Relaxed structures: amorphous Hf40Zr35Al25 oxide

A learned potential made each cell by melting and quenching, and DFT then relaxed it at 0 K.

A cell of the glass, with its volume free (Al8Hf14O64Zr12), relaxed in r2SCAN+rVV10:
98
Lattice="10.6298 0 0 0 10.6298 0 0 0 10.6298" pbc="T T T"
Al 0.484 5.441 0.232
Al 2.931 0.685 0.274
O 9.215 6.29 0.255
Hf 3.702 3.697 0.427
O 4.755 0.736 0.452
O 2.159 2.254 0.553
Hf 0.034 2.36 0.745
Hf 4.525 6.943 0.718
Zr 7.055 2.016 0.883
O 5.379 8.813 1.197
O 6.563 6.385 1.423
O 7.373 0.033 1.485
O 5.427 3.181 1.45
O 0.049 4.194 1.652
O 0.795 6.569 1.737
Al 9.742 7.142 1.811
O 9.586 8.831 1.846
Al 4.564 10.226 1.801
O 2.821 10.434 1.795
O 3.7 5.13 1.899
O 8.831 2.267 1.966
O 0.39 0.995 2.233
Zr 9.201 10.607 2.503
O 3.627 7.61 2.717
O 8.887 6.136 2.941
Zr 2.239 6.195 3.072
Hf 9.305 4.126 3.177
Al 7.085 6.209 3.183
Zr 4.876 3.716 3.42
O 5.058 10.147 3.442
Zr 1.967 0.632 3.603
O 3.731 1.988 3.691
O 7.27 4.439 3.651
O 6.222 2.21 3.831
O 5.379 6.041 4.03
O 7.106 7.886 3.99
Zr 5.151 8.203 4.111
O 1.193 9.547 4.158
O 3.044 4.671 4.297
O 8.775 10.434 4.352
O 10.588 4.742 4.648
O 9.057 2.748 4.685
O 1.157 1.938 4.844
O 1.574 6.93 4.824
Zr 5.09 0.873 4.979
O 3.154 10.596 5.448
Hf 7.245 3.197 5.48
O 5.26 3.866 5.604
O 9.441 7.802 5.574
Zr 8.001 9.143 5.627
Hf 4.09 5.551 5.727
O 3.975 7.625 5.725
Hf 2.032 8.777 5.778
O 5.791 9.463 5.8
O 6.967 1.244 5.89
Hf 0.028 3.02 5.913
Zr 10.582 6.329 6.147
O 8.188 4.792 6.514
O 1.026 10.214 7.024
O 4.707 1.244 7.082
O 0.552 4.581 7.165
O 5.623 6.051 7.173
O 1.266 7.506 7.22
O 7.215 7.9 7.155
Al 7.591 6.229 7.409
O 8.377 10.355 7.425
Zr 2.849 0.611 7.524
O 9.402 2.312 7.456
O 3.34 4.951 7.506
Hf 5.252 8.211 7.596
O 3.324 9.075 7.644
O 1.5 2.164 7.655
Hf 6.639 0.934 7.845
O 6.721 3.036 7.889
O 9.312 6.429 8.025
Hf 10.123 0.299 8.195
Hf 5.266 4.413 8.392
Hf 1.877 3.95 8.546
O 5.742 9.883 8.598
Zr 8.806 3.933 8.658
O 7.222 5.415 9.021
Zr 1.773 8.451 9.034
O 3.824 3.024 9.106
O 10.408 9.134 9.124
Al 9.669 7.52 9.427
O 2.326 10.605 9.448
O 10.627 3.952 9.696
O 0.678 6.843 9.721
O 5.751 7.542 9.672
O 7.214 0.889 9.787
O 10.115 1.139 9.974
O 8.08 8.223 10.023
O 4.838 5.171 10.163
O 3.103 7.791 10.34
O 8.05 3.322 10.358
O 2.155 4.82 10.392
Al 7.328 6.57 10.437
Hf 6.655 9.552 10.4

A cell of the glass, with its volume free (Al8Hf14O66Zr13), relaxed in r2SCAN+rVV10:
101
Lattice="10.7174 0 0 0 10.7174 0 0 0 10.7174" pbc="T T T"
Zr 4.32 9.855 0.118
O 3.707 5.667 0.247
O 9.585 6.805 0.236
Al 7.795 6.862 0.33
O 1.209 5.876 0.538
O 2.3 8.373 0.731
O 6.332 9.845 0.727
O 0.67 10.447 0.659
Zr 7.474 2.967 0.809
O 5.402 3.615 0.791
Al 10.252 5.199 0.937
Al 5.306 5.36 0.937
Hf 0.111 8.369 0.868
O 7.984 4.999 1.215
O 9.18 9.439 1.192
Hf 9.646 0.676 1.33
Zr 2.522 4.293 1.318
Al 4.726 1.955 1.436
O 3.759 0.356 1.715
O 4.621 8.268 1.714
O 9.108 2.653 1.928
O 0.651 3.858 1.891
O 7.395 7.441 2.01
Al 6.258 8.767 2.108
O 6.303 1.815 2.321
O 3.311 2.695 2.297
O 5.675 5.482 2.639
O 0.694 7.736 2.635
Zr 2.846 7.729 2.638
O 9.849 5.55 2.783
O 0.27 1.211 2.906
O 3.021 5.63 2.912
O 8.55 0.32 3.122
Zr 2.381 0.934 3.227
Hf 7.696 5.701 3.186
Al 6.895 0.689 3.527
O 6.101 9.832 3.509
Zr 10.504 3.528 3.645
O 2.748 9.508 3.58
O 8.334 3.849 4.151
Zr 10.56 6.899 4.287
Hf 10.08 0.141 4.436
O 1.719 2.736 4.448
Hf 4.468 5.524 4.352
O 4.435 7.561 4.384
O 3.849 0.937 4.668
O 8.569 6.808 4.697
Hf 4.447 9.607 4.747
O 4.959 3.469 4.792
O 10.297 8.937 4.804
O 1.292 0.174 4.994
O 6.466 5.558 4.964
O 1.811 7.291 4.983
O 0.286 5.029 5.14
O 6.75 1.273 5.227
Zr 6.85 3.351 5.384
O 9.49 1.394 5.783
Hf 3.259 2.662 5.753
O 3.16 4.795 5.82
Hf 1.338 9.119 5.979
O 5.769 9.608 6.312
Hf 7.628 6.511 6.483
O 3.287 9.332 6.462
Hf 1.667 5.917 6.613
Al 6.181 0.519 6.843
O 0.219 7.438 6.905
O 8.269 8.285 7.015
O 7.189 4.339 7.082
O 4.83 1.646 7.171
O 0.498 10.309 7.417
O 5.848 6.707 7.495
O 2.271 2.531 7.569
O 2.98 7.052 7.724
Zr 9.56 1.054 7.751
O 9.83 3.135 7.802
Zr 4.658 8.404 7.758
O 7.559 0.727 7.931
O 8.736 5.95 8.18
O 1.334 5.283 8.504
Zr 9.528 7.934 8.478
O 4.483 3.944 8.628
Hf 6.041 4.981 8.717
Al 8.92 4.27 8.774
O 5.584 9.927 8.889
Hf 3.901 2.038 8.966
Zr 0.935 3.351 9.009
O 9.419 9.993 9.07
O 2.977 0.119 9.373
O 0.175 1.437 9.378
Hf 1.075 10.371 9.392
O 7.433 3.724 9.542
O 0.732 8.278 9.503
O 4.046 8.133 9.669
Zr 2.431 6.847 9.804
O 7.787 8.138 9.765
Hf 7.431 10.14 9.755
O 10.051 4.184 10.163
O 2.47 3.037 10.296
O 6.269 6.122 10.397
O 5.024 1.328 10.465
O 8.175 1.16 10.703

A cell of the glass, with its volume free (Al8Hf14O64Zr12), relaxed in r2SCAN+rVV10:
98
Lattice="10.7914 0 0 0 10.7914 0 0 0 10.7914" pbc="T T T"
O 0.155 3.21 0.228
Zr 6.825 3.009 0.335
O 4.533 3.381 0.269
O 2.709 10.546 0.281
Al 5.734 8.658 0.4
O 7.007 7.413 0.563
O 0.556 5.982 0.695
Hf 2.827 6.031 0.881
O 4.284 7.764 0.884
O 10.027 9.057 1.148
O 8.168 1.505 1.182
O 0.224 0.931 1.335
Zr 2.674 8.984 1.434
O 6.495 9.763 1.581
O 2.318 4.244 1.787
O 5.693 2.033 1.97
Zr 6.755 5.788 2.039
O 8.916 6.51 1.966
O 7.599 3.939 2.087
O 4.758 5.33 2.138
Zr 8.199 8.491 2.106
Zr 0.88 2.771 2.163
Zr 4.183 3.351 2.359
O 1.881 7.088 2.419
Hf 10.788 6.287 2.749
Hf 6.923 0.734 2.843
Hf 10.488 10.4 2.809
O 1.592 9.876 2.933
O 10.462 4.23 2.965
O 2.634 2.075 3.138
O 6.705 7.593 3.221
O 8.511 10.214 3.193
O 3.702 8.872 3.346
O 10.04 8.138 3.548
O 10.446 1.605 3.607
Zr 8.583 3.655 3.892
O 7.477 2.121 4.271
O 7.457 5.266 4.298
Hf 5.413 8.803 4.271
O 5.859 10.661 4.261
O 4.627 3.2 4.421
Hf 2.334 9.464 4.832
Al 3.147 2.227 4.9
O 0.117 6.066 4.9
O 0.141 10.123 4.953
O 1.585 3.012 5.403
Zr 0.245 1.354 5.489
O 2.33 0.579 5.588
O 9.804 3.22 5.646
Zr 10.313 8.083 5.565
O 5.985 7.673 5.855
O 4.012 9.139 5.872
Hf 0.594 4.572 6.166
Hf 7.006 5.996 6.176
O 1.481 8.141 6.177
O 4.024 2.005 6.448
Hf 5.679 3.103 6.354
O 5.151 5.11 6.442
O 8.771 7.024 6.419
O 7.554 4.124 6.771
O 2.283 5.148 6.975
O 9.9 1.051 7.099
O 9.78 9.146 7.239
Al 3.446 0.605 7.344
O 7.025 1.729 7.317
O 7.195 9.393 7.434
Hf 8.788 2.778 7.564
Zr 5.263 8.661 7.558
O 5.015 10.689 7.636
Al 8.353 8.134 7.813
O 10.554 3.994 7.947
Hf 3.824 5.256 8.09
O 2.424 10.088 8.073
O 6.926 6.764 8.238
O 4.902 3.537 8.335
O 3.821 7.301 8.277
Zr 1.871 8.089 8.324
Al 10.164 10.477 8.372
Hf 6.763 0.188 8.694
O 0.494 6.693 8.677
O 3.077 1.527 8.934
O 0.392 0.932 9.288
O 0.418 9.268 9.33
O 8.719 0.124 9.354
O 8.707 8.009 9.525
Al 1.983 0.248 9.582
Al 4.404 2.421 9.617
O 8.469 2.868 9.594
O 5.756 9.296 9.592
Hf 0.275 4.817 9.76
O 2.57 5.143 9.793
O 5.901 1.516 9.941
Al 7.676 6.41 9.899
O 9.32 5.687 10.02
Hf 10.47 7.691 10.423
Zr 9.711 1.512 10.646
O 1.968 7.82 10.61
O 6.773 5.041 10.742
